Relaxed structures from a DFT study of Si on N's site next to a vacancy of N in Si3N4 (P63/m)

They can include metastable forms, forms that only their symmetry keeps from distorting, and reference structures, such as a clean host or a free molecule. Many lattices were held, and may come from another functional. Learned potentials proposed many of the starting structures, and made any amorphous part.

A supercell with the defect (46 N and 37 Si atoms, charge +1, net moment 1 μB), relaxed in r2SCAN:
83
Lattice="3.8027 -6.5865 -5.8122 3.8027 6.5865 -5.8122 7.6055 0 5.8122" pbc="T T T"
N 6.175 -1.993 -9.44
N 9.862 -0.121 -9.445
N 6.574 2.171 -9.418
Si 9.967 -1.131 -8.063
Si 5.375 -1.518 -7.986
Si 7.395 2.648 -7.948
N 10.017 -0.234 -6.586
Si 9.772 1.507 -6.598
Si 7.807 -2.655 -6.545
N 6.229 -1.955 -6.539
Si 5.194 1.111 -6.527
N 6.698 1.962 -6.512
N 11.408 -2.189 -5.171
N 5.172 -4.568 -5.11
Si 3.568 -3.918 -5.072
N 8.612 -2.146 -5.098
Si 5.392 -1.546 -5.072
Si 12.996 -1.515 -5.103
Si 10.027 -1.16 -5.108
N 5.144 0.157 -5.089
N 12.814 0.204 -5.092
Si 7.775 2.101 -5.091
N 4.627 4.472 -5.094
Si 5.962 5.529 -5.081
N 3.81 -2.216 -5.036
Si 7.699 4.255 -4.565
Si 6.009 -4.988 -3.665
N 7.607 -4.354 -3.651
N 11.383 2.195 -3.651
N 10.404 -4.347 -3.629
Si 7.818 -2.641 -3.634
N 6.232 -1.947 -3.606
N 2.388 -0.234 -3.6
N 10 -0.22 -3.643
Si 5.163 1.084 -3.636
Si 12.779 1.141 -3.63
Si 9.803 1.498 -3.579
N 6.707 1.856 -3.64
N 3.809 2.171 -3.631
Si 3.943 3.887 -3.634
N 7.636 4.363 -2.618
N 5.201 -4.544 -2.23
Si 11.197 -3.895 -2.169
N 8.662 -2.204 -2.192
N 11.404 -2.19 -2.154
Si 10.033 -1.159 -2.171
N 12.769 0.194 -2.19
Si 7.435 2.558 -2.241
N 4.816 4.39 -2.209
Si 9.284 5.135 -2.24
Si 5.412 -1.512 -2.133
Si 2.443 -1.167 -2.132
N 5.133 0.194 -2.146
N 9.031 1.972 -2.105
N 12.521 4.31 -2.128
N 3.822 -2.212 -2.012
Si 5.19 1.224 -0.76
N 6.598 2.251 -0.781
N 9.985 4.602 -0.774
Si 8.964 -5.427 -0.722
N 7.564 -4.395 -0.709
N 10.371 -4.414 -0.725
Si 7.876 -2.692 -0.731
N 6.369 -1.864 -0.732
N 2.314 -0.169 -0.726
N 9.997 -0.224 -0.708
Si 9.847 1.493 -0.674
Si 2.2 1.559 -0.737
N 3.794 2.222 -0.733
N 11.431 2.173 -0.71
Si 11.578 3.882 -0.745
N 8.701 -2.24 0.723
Si 10.056 -1.166 0.746
N 5.364 0.369 0.71
N 8.981 1.952 0.749
Si 7.409 2.679 0.709
Si 5.738 -1.29 0.752
Si 7.934 -2.699 2.2
N 6.503 -1.766 2.23
Si 5.203 1.242 2.177
Si 9.811 1.496 2.201
N 5.171 0.24 3.611
N 8.977 1.993 3.628

A supercell with the defect (46 N and 37 Si atoms, charge +1, net moment 1 μB), relaxed in HSE06:
83
Lattice="3.8027 -6.5865 -5.8122 3.8027 6.5865 -5.8122 7.6055 0 5.8122" pbc="T T T"
N 9.865 -0.119 -9.444
N 6.571 2.173 -9.418
Si 9.968 -1.13 -8.065
Si 5.375 -1.52 -7.986
Si 7.393 2.649 -7.947
N 10.016 -0.233 -6.587
Si 9.772 1.507 -6.6
Si 7.808 -2.655 -6.545
N 6.229 -1.958 -6.54
Si 5.196 1.11 -6.527
N 6.702 1.958 -6.51
N 11.408 -2.189 -5.174
N 5.17 -4.569 -5.109
Si 3.565 -3.917 -5.073
N 8.613 -2.146 -5.097
Si 5.391 -1.548 -5.073
Si 12.996 -1.517 -5.104
Si 10.028 -1.159 -5.109
N 5.147 0.156 -5.088
N 12.814 0.204 -5.091
Si 7.774 2.103 -5.09
N 4.624 4.475 -5.095
Si 5.958 5.533 -5.08
N 3.809 -2.216 -5.036
Si 7.695 4.258 -4.558
Si 6.009 -4.985 -3.664
N 7.608 -4.354 -3.651
N 11.383 2.194 -3.652
N 10.404 -4.348 -3.631
Si 7.819 -2.642 -3.633
N 6.23 -1.951 -3.607
N 13.781 -1.994 -3.629
N 2.39 -0.233 -3.601
N 9.999 -0.22 -3.644
Si 5.165 1.082 -3.634
Si 12.777 1.14 -3.629
Si 9.804 1.498 -3.575
N 6.709 1.855 -3.641
N 3.812 2.17 -3.63
Si 3.944 3.886 -3.635
N 7.634 4.363 -2.62
N 5.2 -4.542 -2.229
Si 11.196 -3.894 -2.169
N 8.661 -2.202 -2.19
N 11.403 -2.19 -2.155
Si 10.034 -1.158 -2.171
N 12.771 0.193 -2.189
Si 7.435 2.559 -2.243
N 4.816 4.392 -2.209
Si 9.282 5.133 -2.242
Si 5.411 -1.517 -2.133
Si 2.444 -1.164 -2.132
N 5.137 0.191 -2.145
N 9.031 1.973 -2.104
N 12.518 4.316 -2.129
N 3.82 -2.212 -2.008
Si 5.191 1.223 -0.76
N 6.598 2.25 -0.783
N 9.984 4.601 -0.777
Si 8.963 -5.428 -0.722
N 7.562 -4.396 -0.706
N 10.369 -4.413 -0.726
Si 7.877 -2.694 -0.73
N 6.366 -1.871 -0.731
N 2.317 -0.167 -0.726
N 9.998 -0.222 -0.709
Si 9.849 1.496 -0.672
Si 2.2 1.561 -0.737
N 3.795 2.222 -0.733
N 11.434 2.174 -0.709
Si 11.577 3.883 -0.746
N 8.7 -2.237 0.724
Si 10.057 -1.165 0.745
N 5.367 0.368 0.71
N 8.983 1.955 0.75
Si 7.409 2.68 0.707
Si 5.737 -1.291 0.752
Si 7.934 -2.7 2.2
N 6.498 -1.774 2.228
Si 5.203 1.241 2.177
Si 9.813 1.498 2.202
N 5.173 0.239 3.611
N 8.976 1.993 3.629

A supercell with the defect (46 N and 37 Si atoms, charge +1, net moment 1 μB), relaxed in PBEsol:
83
Lattice="3.8027 -6.5865 -5.8122 3.8027 6.5865 -5.8122 7.6055 0 5.8122" pbc="T T T"
N 6.184 -2.004 -9.439
N 9.872 -0.108 -9.445
N 6.554 2.169 -9.414
Si 9.986 -1.121 -8.064
Si 5.38 -1.533 -7.984
Si 7.374 2.652 -7.942
N 10.022 -0.221 -6.585
Si 9.76 1.52 -6.59
Si 7.825 -2.656 -6.546
N 6.24 -1.963 -6.539
Si 5.185 1.098 -6.526
N 6.692 1.95 -6.504
N 11.409 -2.191 -5.176
N 5.158 -4.557 -5.11
Si 3.545 -3.917 -5.07
N 8.626 -2.143 -5.097
Si 5.398 -1.564 -5.072
Si 13.004 -1.531 -5.103
Si 10.037 -1.147 -5.108
N 5.132 0.141 -5.089
N 12.807 0.19 -5.091
Si 7.776 2.089 -5.09
N 4.638 4.48 -5.094
Si 5.976 5.539 -5.082
N 3.809 -2.217 -5.031
Si 7.703 4.244 -4.563
Si 6.002 -4.971 -3.664
N 7.606 -4.354 -3.651
N 11.377 2.196 -3.657
N 10.389 -4.35 -3.63
Si 7.835 -2.643 -3.634
N 6.241 -1.957 -3.605
N 2.39 -0.22 -3.6
N 10 -0.205 -3.646
Si 5.153 1.07 -3.636
Si 12.761 1.129 -3.63
Si 9.785 1.518 -3.592
N 6.699 1.849 -3.647
N 3.811 2.171 -3.63
Si 3.96 3.886 -3.633
N 7.636 4.363 -2.622
N 5.19 -4.528 -2.227
Si 11.178 -3.893 -2.168
N 8.678 -2.204 -2.193
N 11.402 -2.189 -2.151
Si 10.042 -1.142 -2.172
N 12.758 0.181 -2.19
Si 7.419 2.565 -2.247
N 4.836 4.39 -2.209
Si 9.284 5.118 -2.243
Si 5.419 -1.531 -2.131
Si 2.457 -1.152 -2.131
N 5.121 0.177 -2.146
N 9.025 1.991 -2.108
N 12.546 4.304 -2.126
N 3.823 -2.212 -1.997
Si 5.18 1.212 -0.763
N 6.582 2.251 -0.784
N 9.993 4.591 -0.775
Si 8.949 -5.442 -0.722
N 7.559 -4.396 -0.706
N 10.353 -4.419 -0.725
Si 7.896 -2.697 -0.731
N 6.383 -1.872 -0.732
N 2.319 -0.154 -0.727
N 9.997 -0.208 -0.71
Si 9.843 1.511 -0.675
Si 2.192 1.576 -0.737
N 3.792 2.223 -0.733
N 11.434 2.175 -0.71
Si 11.593 3.882 -0.746
N 8.719 -2.24 0.722
Si 10.066 -1.15 0.745
N 5.36 0.357 0.709
N 8.973 1.964 0.748
Si 7.392 2.679 0.707
Si 5.748 -1.303 0.754
Si 7.956 -2.704 2.201
N 6.522 -1.766 2.234
Si 5.192 1.228 2.178
Si 9.806 1.512 2.201
N 5.156 0.224 3.611
N 8.966 2.006 3.628

A supercell with the defect (46 N and 37 Si atoms, charge +1, net moment 1 μB), relaxed in RPBE:
83
Lattice="3.8027 -6.5865 -5.8122 3.8027 6.5865 -5.8122 7.6055 0 5.8122" pbc="T T T"
N 6.186 -1.999 -9.44
N 9.866 -0.112 -9.445
N 6.559 2.166 -9.412
Si 9.982 -1.122 -8.064
Si 5.38 -1.529 -7.986
Si 7.378 2.649 -7.94
N 10.016 -0.221 -6.584
Si 9.756 1.519 -6.586
Si 7.821 -2.655 -6.546
N 6.24 -1.956 -6.54
Si 5.189 1.099 -6.525
N 6.7 1.943 -6.502
N 11.408 -2.19 -5.178
N 5.157 -4.562 -5.109
Si 3.547 -3.919 -5.069
N 8.621 -2.141 -5.098
Si 5.397 -1.561 -5.072
Si 13.004 -1.527 -5.104
Si 10.034 -1.149 -5.109
N 5.13 0.143 -5.089
N 12.81 0.194 -5.09
Si 7.788 2.085 -5.089
N 4.642 4.477 -5.094
Si 5.982 5.534 -5.081
N 3.809 -2.217 -5.03
Si 7.709 4.24 -4.569
Si 6.002 -4.975 -3.663
N 7.604 -4.353 -3.651
N 11.373 2.198 -3.66
N 10.392 -4.354 -3.631
Si 7.831 -2.641 -3.634
N 6.241 -1.95 -3.605
N 2.384 -0.224 -3.6
N 9.993 -0.205 -3.648
Si 5.156 1.072 -3.637
Si 12.762 1.133 -3.63
Si 9.782 1.516 -3.596
N 6.708 1.838 -3.647
N 3.813 2.172 -3.631
Si 3.96 3.888 -3.633
N 7.637 4.362 -2.618
N 5.192 -4.531 -2.226
Si 11.181 -3.895 -2.168
N 8.675 -2.203 -2.193
N 11.402 -2.189 -2.154
Si 10.038 -1.144 -2.174
N 12.76 0.184 -2.19
Si 7.423 2.561 -2.248
N 4.833 4.391 -2.208
Si 9.286 5.124 -2.243
Si 5.418 -1.526 -2.13
Si 2.455 -1.155 -2.131
N 5.12 0.181 -2.147
N 9.028 1.99 -2.109
N 12.545 4.301 -2.126
N 3.824 -2.213 -1.991
Si 5.18 1.214 -0.763
N 6.585 2.248 -0.786
N 9.996 4.597 -0.775
Si 8.949 -5.438 -0.722
N 7.555 -4.394 -0.703
N 10.357 -4.422 -0.725
Si 7.892 -2.695 -0.731
N 6.386 -1.862 -0.733
N 2.316 -0.158 -0.726
N 9.99 -0.211 -0.711
Si 9.844 1.509 -0.676
Si 2.191 1.572 -0.736
N 3.79 2.223 -0.732
N 11.436 2.175 -0.71
Si 11.593 3.883 -0.745
N 8.718 -2.241 0.721
Si 10.064 -1.152 0.745
N 5.354 0.357 0.708
N 8.973 1.959 0.748
Si 7.394 2.678 0.706
Si 5.748 -1.3 0.755
Si 7.952 -2.701 2.201
N 6.529 -1.748 2.235
Si 5.192 1.23 2.178
Si 9.807 1.509 2.201
N 5.154 0.228 3.613
N 8.966 2 3.628
